Relaxed structures: Fm-3m VN(100) on P63/mmc WB2(10-12)

5 cells of VN(100) on 1 of WB2(10-12), with [011] along [1-210]; the film is strained by +3.7% and +2.6% in the plane and −1.5% along its normal. The learned potential PET-MAD placed the film on the substrate, for up to three pairs of terminations. DFT then relaxed up to 6 Å on each side of the interface, with the rest of the substrate held and the rest of the film rigid, and the same atoms of each slab alone.

The interface (40 B, 30 N, 30 V and 20 W atoms), relaxed in r2SCAN+rVV10:
120
Lattice="3.0059 0 0 0 14.8714 0 0 0 38.4" pbc="T T F"
W 3.004 12.552 7.515
B 1.503 14.205 7.552
B 0 14.77 7.983
B 1.503 3.631 8.139
W 0.002 5.317 8.303
B 1.504 7.039 8.314
B 0 10.489 8.377
B 1.502 11.232 8.591
W 1.505 1.434 8.739
B 0.001 3.16 8.78
B 0.001 7.454 9.003
W 1.506 9.157 9.472
W 1.502 13.333 9.772
B 0 0.204 9.984
B 3.005 4.426 10.356
W 1.503 6.189 10.576
B 1.503 11.259 10.56
B 1.503 0.523 10.809
B 0.001 7.949 10.786
W 3.005 2.32 11.099
B 3.005 12.156 11.103
B 1.502 4.088 11.351
B 1.503 8.265 11.622
W 0.001 10.061 11.88
W 0 14.218 12.201
B 1.503 1.136 12.442
B 1.503 5.311 12.734
W 0 7.079 13
B 0 12.136 12.963
B 0 1.44 13.255
B 1.503 8.875 13.255
W 1.503 3.236 13.51
B 1.503 13.051 13.547
B 0 5.004 13.775
B 0 9.158 14.06
W 1.504 10.962 14.3
W 1.502 0.272 14.618
B 0 2.084 14.872
B 0.001 6.198 15.211
B 1.502 13.05 15.374
W 1.504 7.955 15.464
B 1.503 2.397 15.717
B 0.001 9.772 15.671
B 3.005 13.943 15.925
W 0 4.137 16.014
B 1.503 5.889 16.268
B 1.504 10.079 16.472
W 3.003 11.862 16.684
W 0 1.185 17.02
B 1.503 2.929 17.431
B 1.504 7.073 17.692
W 0.004 8.896 17.822
B 3.004 13.952 17.773
B 1.503 10.658 18.138
B 1.503 14.803 18.224
B 0.001 3.037 18.362
W 1.501 4.939 18.548
B 0 6.801 18.665
B 0 10.987 18.875
W 1.497 12.764 19.024
V 0.02 0.926 19.712
V 0.01 8.706 20.463
N 1.513 1.7 20.642
N 1.496 4.622 20.636
V 2.989 3.216 20.676
V 0.005 6.082 20.747
N 1.504 7.447 20.955
N 1.49 10.065 21.017
N 1.478 12.893 20.965
V 2.998 11.486 21.056
N 0.019 2.912 22.719
V 1.48 4.405 22.687
N 3.002 14.767 22.723
V 1.776 1.355 22.802
N 2.953 5.854 22.821
V 1.265 13.368 22.762
V 1.297 7.355 22.945
N 2.948 8.767 22.973
V 1.389 10.188 22.962
N 2.99 11.71 22.97
N 1.429 1.377 24.773
V 2.837 2.918 24.774
N 1.491 4.351 24.779
V 0.211 5.847 24.845
N 1.522 13.291 24.808
V 2.852 14.724 24.809
N 1.657 7.297 24.885
V 0.314 8.777 24.911
N 1.658 10.283 24.925
V 0.27 11.786 24.875
V 1.476 1.381 26.842
N 2.979 2.868 26.842
V 1.476 4.356 26.842
N 2.979 5.843 26.842
V 1.476 7.33 26.842
N 2.979 8.817 26.842
V 1.476 10.304 26.842
N 2.979 11.791 26.842
V 1.476 13.278 26.842
N 2.979 14.766 26.842
N 1.487 1.386 28.855
V 2.991 2.873 28.927
N 1.487 4.361 28.855
V 2.991 5.847 28.927
N 1.487 7.335 28.855
V 2.991 8.821 28.927
N 1.487 10.309 28.855
V 2.991 11.795 28.927
N 1.487 13.284 28.855
V 2.991 14.77 28.927
V 1.482 1.385 30.722
V 1.482 4.359 30.722
V 1.482 7.334 30.722
V 1.482 10.308 30.722
V 1.482 13.282 30.722
N 2.988 2.875 30.939
N 2.988 5.849 30.939
N 2.988 8.823 30.939
N 2.988 11.798 30.939
N 2.988 14.772 30.939

The strained slab of Fm-3m VN(100) alone (30 N and 30 V atoms), relaxed in r2SCAN+rVV10:
60
Lattice="3.0059 0 0 0 14.8714 0 0 0 24" pbc="T T F"
N 1.853 13.228 6.804
N 1.687 7.32 6.88
N 1.581 10.263 6.949
N 1.462 1.336 6.953
N 1.41 4.306 6.951
V 2.594 2.835 7.15
V 2.955 8.851 7.144
V 0.396 11.855 7.134
V 0.367 14.571 7.139
V 0.343 5.955 7.152
V 1.63 7.203 8.94
V 1.556 13.216 8.879
V 1.428 1.413 9.041
N 2.972 2.814 9.025
N 0.075 5.781 9.043
N 0.073 8.761 9.006
V 1.538 10.252 9.037
N 0.076 11.734 9.022
N 0.062 14.702 9.014
V 1.404 4.204 9.059
N 1.591 1.322 11.04
N 1.627 7.355 10.994
N 1.709 13.243 10.967
V 0.156 2.847 11.068
N 1.572 4.36 11.053
V 0.09 6.017 11.101
V 0.223 8.779 11.059
N 1.629 10.301 11.052
V 0.263 11.884 11.111
V 0.247 14.598 11.093
V 1.488 1.308 13.031
N 2.99 2.796 13.031
V 1.488 4.283 13.031
N 2.99 5.77 13.031
V 1.488 7.257 13.031
N 2.99 8.744 13.031
V 1.488 10.231 13.031
N 2.99 11.719 13.031
V 1.488 13.206 13.031
N 2.99 14.693 13.031
N 1.498 1.314 15.045
N 1.498 4.288 15.045
N 1.498 7.262 15.045
N 1.498 10.237 15.045
N 1.498 13.211 15.045
V 3.002 2.8 15.117
V 3.002 5.774 15.117
V 3.002 8.748 15.117
V 3.002 11.723 15.117
V 3.002 14.697 15.117
V 1.493 1.312 16.911
V 1.493 4.287 16.911
V 1.493 7.261 16.911
V 1.493 10.235 16.911
V 1.493 13.21 16.911
N 2.999 2.802 17.128
N 2.999 5.776 17.128
N 2.999 8.751 17.128
N 2.999 11.725 17.128
N 2.999 14.699 17.128
